Relaxed structures from a DFT study of the etch step *In + *OH + HF(g) + HF(g) → *In-F + HF(g) + H2O(g) (HF turning OH into H2O, with a second HF as the proton's relay, with its F going to In) on amorphous InGaZnO4 with 6.9 OH per nm²

They can include metastable forms and reference structures, such as a clean host or a free molecule. Learned potentials proposed many of the starting structures, and made any amorphous part.

A slab (F2Ga12H16In12O55Zn12), relaxed in r2SCAN+rVV10 with the first 49 atoms held:
109
Lattice="10.829 0 0 0.3179 10.7511 0 0 0 27.5" pbc="T T F"
H 6.159 1.301 6.038
H 9.985 6.903 6
O 6.706 1.677 6.732
H 1.831 8.44 6.737
O 10.09 6.826 6.95
O 8.868 9.608 7.05
H 6.772 5.285 7.134
O 2.513 8.651 7.381
H 3.297 10.146 7.561
Zn 3.717 7.121 7.902
Zn 6.086 3.032 8.03
O 6.423 4.947 7.963
O 2.601 5.678 8.016
In 7.698 0.346 8.124
Zn 0.766 6.134 8.088
Ga 9.493 8.29 8.071
O 3.888 10.652 8.162
O 5.386 7.717 8.442
O 4.489 2.702 9.114
O 0.259 7.92 9.051
O 1.716 3.176 9.243
Zn 1.709 9.127 9.236
Ga 4.83 9.322 9.173
O 7.258 2.042 9.269
In 2.622 1.39 9.402
H 9.552 5.044 9.396
O 10.501 5.272 9.447
O 6.345 10.305 9.376
O 8.415 7.617 9.45
In 3.377 4.463 9.578
In 6.727 6.307 9.645
O 9.246 10.389 9.787
O 0.994 0.127 9.881
O 3.435 8.629 10.243
In 5.629 1.426 10.6
O 8.09 4.944 10.619
O 4.987 5.459 10.582
Ga 10.218 0.599 10.681
O 9.913 2.411 10.734
Zn 8.079 2.971 10.749
In 10.23 7.105 10.838
In 7.68 9.351 10.783
In 0.573 3.853 10.89
O 3.678 0.929 11.12
O 2.184 5.177 11.183
Zn 4.381 7.154 11.381
O 6.287 7.765 11.385
O 6.467 2.804 11.964
Zn 2.419 8.977 11.968
O 0.562 8.517 11.873
O 6.587 0.083 11.972
O 1.542 2.354 12.212
O 10.408 5.538 12.207
Zn 5.68 4.583 12.287
Ga 8.683 4.983 12.44
O 8.761 8.312 12.415
O 9.981 0.355 12.524
Ga 2.92 1.221 12.85
O 3.281 7.334 12.9
Ga 7.116 7.559 13.103
Ga 10.236 9.339 13.051
O 8.91 3.301 13.182
O 7.182 5.728 13.207
In 2.273 5.44 13.284
O 3.041 10.147 13.294
In 10.752 2.183 13.53
In 6.517 1.269 13.601
O 4.247 4.636 13.638
O 4.421 1.695 13.888
O 5.98 8.539 14.151
Zn 4.091 8.569 14.185
O 0.962 4.079 14.526
O 1.554 1.286 14.678
Ga 4.748 3.296 14.76
O 1.263 6.621 14.808
O 10.756 9.612 14.788
Zn 1.834 10.159 14.905
O 6.59 2.963 14.984
Ga 8.381 3.385 14.988
O 7.387 0.051 15.069
H 1.812 7.275 15.292
O 9.677 2.128 15.45
O 8.34 7.963 15.395
O 9.107 4.974 15.479
Ga 6.975 9.196 15.583
Zn 9.173 0.329 15.727
O 2.837 8.687 15.7
Ga 0.165 5.396 15.77
In 1.591 2.701 16.142
Zn 10.24 8.451 16.246
O 3.695 3.241 16.297
Ga 8.405 6.41 16.434
H 3.234 8.982 16.535
H 3.862 3.932 16.949
O 10.205 6.717 16.939
O 6.092 8.983 17.132
O 1.019 4.425 17.167
O 6.911 6.032 17.322
O 10.164 10.141 17.3
H 5.548 9.721 17.43
H 6.446 6.855 17.534
H 0.569 0.725 17.613
F 3.58 10.586 17.561
H 2.478 0.448 17.718
O 1.337 1.312 17.746
H 0.634 4.319 18.053
H 9.656 10.142 18.117
H 0.875 2.258 18.87
F 0.534 2.987 19.418

A slab (F2Ga12H16In12O55Zn12), relaxed in r2SCAN+rVV10 with the first 49 atoms held:
109
Lattice="10.829 0 0 0.3179 10.7511 0 0 0 27.5" pbc="T T F"
H 6.159 1.301 6.038
H 9.985 6.903 6
O 6.706 1.677 6.732
H 1.831 8.44 6.737
O 10.09 6.826 6.95
O 8.868 9.608 7.05
H 6.772 5.285 7.134
O 2.513 8.651 7.381
H 3.297 10.146 7.561
Zn 3.717 7.121 7.902
Zn 6.086 3.032 8.03
O 6.423 4.947 7.963
O 2.601 5.678 8.016
In 7.698 0.346 8.124
Zn 0.766 6.134 8.088
Ga 9.493 8.29 8.071
O 3.888 10.652 8.162
O 5.386 7.717 8.442
O 4.489 2.702 9.114
O 0.259 7.92 9.051
O 1.716 3.176 9.243
Zn 1.709 9.127 9.236
Ga 4.83 9.322 9.173
O 7.258 2.042 9.269
In 2.622 1.39 9.402
H 9.552 5.044 9.396
O 10.501 5.272 9.447
O 6.345 10.305 9.376
O 8.415 7.617 9.45
In 3.377 4.463 9.578
In 6.727 6.307 9.645
O 9.246 10.389 9.787
O 0.994 0.127 9.881
O 3.435 8.629 10.243
In 5.629 1.426 10.6
O 8.09 4.944 10.619
O 4.987 5.459 10.582
Ga 10.218 0.599 10.681
O 9.913 2.411 10.734
Zn 8.079 2.971 10.749
In 10.23 7.105 10.838
In 7.68 9.351 10.783
In 0.573 3.853 10.89
O 3.678 0.929 11.12
O 2.184 5.177 11.183
Zn 4.381 7.154 11.381
O 6.287 7.765 11.385
O 6.467 2.804 11.964
Zn 2.419 8.977 11.968
O 0.553 8.52 11.879
O 6.58 0.076 11.978
O 1.541 2.347 12.195
O 10.407 5.54 12.202
Zn 5.677 4.576 12.288
Ga 8.689 4.979 12.442
O 9.982 0.354 12.53
O 8.749 8.31 12.467
Ga 2.919 1.221 12.86
O 3.297 7.342 12.901
Ga 7.089 7.534 13.065
Ga 10.245 9.344 13.076
O 8.907 3.301 13.19
O 7.182 5.715 13.202
In 2.293 5.437 13.285
O 3.043 10.142 13.3
In 10.759 2.198 13.528
In 6.549 1.285 13.599
O 4.26 4.633 13.646
O 4.44 1.693 13.879
O 6.016 8.443 14.209
Zn 4.112 8.594 14.174
O 0.979 4.081 14.502
O 1.559 1.29 14.654
Ga 4.759 3.288 14.766
O 1.303 6.631 14.799
O 10.75 9.588 14.826
Zn 1.84 10.167 14.942
O 7.42 0.041 15.047
O 6.609 2.973 14.987
Ga 8.398 3.433 15.007
H 1.845 7.278 15.292
O 9.128 5.05 15.43
O 9.686 2.158 15.457
Ga 6.889 9.262 15.632
Zn 9.193 0.346 15.726
O 2.893 8.728 15.725
Ga 0.207 5.406 15.757
O 8.255 8.089 15.928
In 1.578 2.685 16.154
O 3.701 3.206 16.296
Zn 10.231 8.502 16.382
H 3.467 8.959 16.473
Ga 8.478 6.373 16.595
O 5.504 9.484 16.786
H 3.864 3.88 16.965
O 10.291 6.718 16.961
O 1.028 4.415 17.143
O 10.244 10.239 17.334
H 5.537 10.301 17.29
O 7.099 5.623 17.446
H 0.603 0.64 17.574
O 1.4 1.2 17.637
H 6.614 6.238 18.004
H 0.644 4.401 18.057
H 9.784 10.294 18.176
H 1.462 1.625 18.739
F 0.182 4.04 19.54
H 0.741 3.225 19.722
F 1.518 2.124 19.777

A slab (FGa12H13In12O54Zn12), relaxed in r2SCAN+rVV10 with the first 49 atoms held:
104
Lattice="10.829 0 0 0.3179 10.7511 0 0 0 27.5" pbc="T T F"
H 6.159 1.301 6.038
H 9.985 6.903 6
O 6.706 1.677 6.732
H 1.831 8.44 6.737
O 10.09 6.826 6.95
O 8.868 9.608 7.05
H 6.772 5.285 7.134
O 2.513 8.651 7.381
H 3.297 10.146 7.561
Zn 3.717 7.121 7.902
Zn 6.086 3.032 8.03
O 6.423 4.947 7.963
O 2.601 5.678 8.016
In 7.698 0.346 8.124
Zn 0.766 6.134 8.088
Ga 9.493 8.29 8.071
O 3.888 10.652 8.162
O 5.386 7.717 8.442
O 4.489 2.702 9.114
O 0.259 7.92 9.051
O 1.716 3.176 9.243
Zn 1.709 9.127 9.236
Ga 4.83 9.322 9.173
O 7.258 2.042 9.269
In 2.622 1.39 9.402
H 9.552 5.044 9.396
O 10.501 5.272 9.447
O 6.345 10.305 9.376
O 8.415 7.617 9.45
In 3.377 4.463 9.578
In 6.727 6.307 9.645
O 9.246 10.389 9.787
O 0.994 0.127 9.881
O 3.435 8.629 10.243
In 5.629 1.426 10.6
O 8.09 4.944 10.619
O 4.987 5.459 10.582
Ga 10.218 0.599 10.681
O 9.913 2.411 10.734
Zn 8.079 2.971 10.749
In 10.23 7.105 10.838
In 7.68 9.351 10.783
In 0.573 3.853 10.89
O 3.678 0.929 11.12
O 2.184 5.177 11.183
Zn 4.381 7.154 11.381
O 6.287 7.765 11.385
O 6.467 2.804 11.964
Zn 2.419 8.977 11.968
O 0.562 8.512 11.876
O 6.585 0.08 11.974
O 1.54 2.36 12.182
O 10.408 5.54 12.209
Zn 5.681 4.578 12.29
Ga 8.685 4.984 12.436
O 8.763 8.313 12.439
O 9.978 0.344 12.524
Ga 2.91 1.218 12.863
O 3.297 7.334 12.904
Ga 7.112 7.549 13.08
Ga 10.258 9.333 13.081
O 8.906 3.302 13.179
O 7.186 5.724 13.21
In 2.3 5.435 13.281
O 3.048 10.133 13.299
In 10.746 2.17 13.495
In 6.54 1.271 13.603
O 4.258 4.624 13.647
O 4.439 1.677 13.881
O 6.01 8.502 14.174
Zn 4.114 8.602 14.155
O 0.967 4.084 14.528
O 1.599 1.303 14.59
Ga 4.738 3.271 14.765
O 1.334 6.614 14.825
O 10.8 9.59 14.814
O 6.595 2.968 14.992
Ga 8.389 3.396 14.986
Zn 1.856 10.192 14.969
O 7.426 0.058 15.067
H 1.863 7.283 15.302
O 9.702 2.143 15.432
O 9.118 4.987 15.481
O 8.357 8.005 15.549
Ga 6.979 9.222 15.585
Ga 0.194 5.401 15.743
O 2.939 8.754 15.74
Zn 9.203 0.355 15.798
In 1.519 2.646 16.13
O 3.644 3.213 16.281
Zn 10.241 8.49 16.341
Ga 8.456 6.408 16.486
H 3.488 8.935 16.515
H 3.782 3.927 16.913
O 10.271 6.702 16.944
O 5.795 9.138 16.961
O 0.992 4.386 17.181
F 1.145 1.127 17.411
O 7.01 5.97 17.438
O 9.925 10.106 17.39
H 6.477 6.758 17.598
H 5.991 9.751 17.675
H 10.709 10.53 17.77
H 0.526 4.424 18.021

A slab (FGa12H13In12O54Zn12), relaxed in r2SCAN+rVV10 with the first 49 atoms held:
104
Lattice="10.829 0 0 0.3179 10.7511 0 0 0 27.5" pbc="T T F"
H 6.159 1.301 6.038
H 9.985 6.903 6
O 6.706 1.677 6.732
H 1.831 8.44 6.737
O 10.09 6.826 6.95
O 8.868 9.608 7.05
H 6.772 5.285 7.134
O 2.513 8.651 7.381
H 3.297 10.146 7.561
Zn 3.717 7.121 7.902
Zn 6.086 3.032 8.03
O 6.423 4.947 7.963
O 2.601 5.678 8.016
In 7.698 0.346 8.124
Zn 0.766 6.134 8.088
Ga 9.493 8.29 8.071
O 3.888 10.652 8.162
O 5.386 7.717 8.442
O 4.489 2.702 9.114
O 0.259 7.92 9.051
O 1.716 3.176 9.243
Zn 1.709 9.127 9.236
Ga 4.83 9.322 9.173
O 7.258 2.042 9.269
In 2.622 1.39 9.402
H 9.552 5.044 9.396
O 10.501 5.272 9.447
O 6.345 10.305 9.376
O 8.415 7.617 9.45
In 3.377 4.463 9.578
In 6.727 6.307 9.645
O 9.246 10.389 9.787
O 0.994 0.127 9.881
O 3.435 8.629 10.243
In 5.629 1.426 10.6
O 8.09 4.944 10.619
O 4.987 5.459 10.582
Ga 10.218 0.599 10.681
O 9.913 2.411 10.734
Zn 8.079 2.971 10.749
In 10.23 7.105 10.838
In 7.68 9.351 10.783
In 0.573 3.853 10.89
O 3.678 0.929 11.12
O 2.184 5.177 11.183
Zn 4.381 7.154 11.381
O 6.287 7.765 11.385
O 6.467 2.804 11.964
Zn 2.419 8.977 11.968
O 0.564 8.509 11.878
O 6.588 0.082 11.972
O 1.54 2.362 12.18
O 10.407 5.539 12.21
Zn 5.68 4.579 12.291
Ga 8.682 4.984 12.435
O 8.768 8.316 12.424
O 9.979 0.345 12.522
Ga 2.908 1.218 12.86
O 3.294 7.332 12.905
Ga 7.124 7.554 13.092
Ga 10.258 9.334 13.075
O 8.904 3.3 13.176
O 7.184 5.725 13.21
In 2.293 5.437 13.28
O 3.043 10.134 13.301
In 10.746 2.171 13.491
In 6.533 1.266 13.602
O 4.252 4.621 13.645
O 4.435 1.674 13.883
O 6.001 8.524 14.16
Zn 4.109 8.603 14.154
O 0.958 4.084 14.529
O 1.601 1.31 14.585
Ga 4.732 3.269 14.763
O 1.317 6.615 14.823
O 10.801 9.602 14.809
O 6.588 2.962 14.993
Ga 8.382 3.382 14.98
Zn 1.856 10.203 14.972
O 7.427 0.058 15.067
H 1.849 7.28 15.3
O 9.702 2.139 15.43
O 8.362 7.963 15.414
O 9.107 4.968 15.486
Ga 7.005 9.208 15.562
Ga 0.179 5.395 15.742
O 2.929 8.756 15.739
Zn 9.207 0.357 15.802
In 1.514 2.648 16.129
O 3.639 3.212 16.282
Zn 10.231 8.467 16.285
Ga 8.43 6.411 16.441
H 3.453 8.924 16.532
H 3.781 3.926 16.913
O 10.241 6.701 16.929
O 5.91 9.04 17.002
O 0.978 4.384 17.183
F 1.14 1.11 17.387
O 6.965 6.066 17.395
O 9.841 10.05 17.373
H 6.467 6.889 17.507
H 6.125 9.641 17.721
H 10.6 10.442 17.826
H 0.51 4.42 18.022
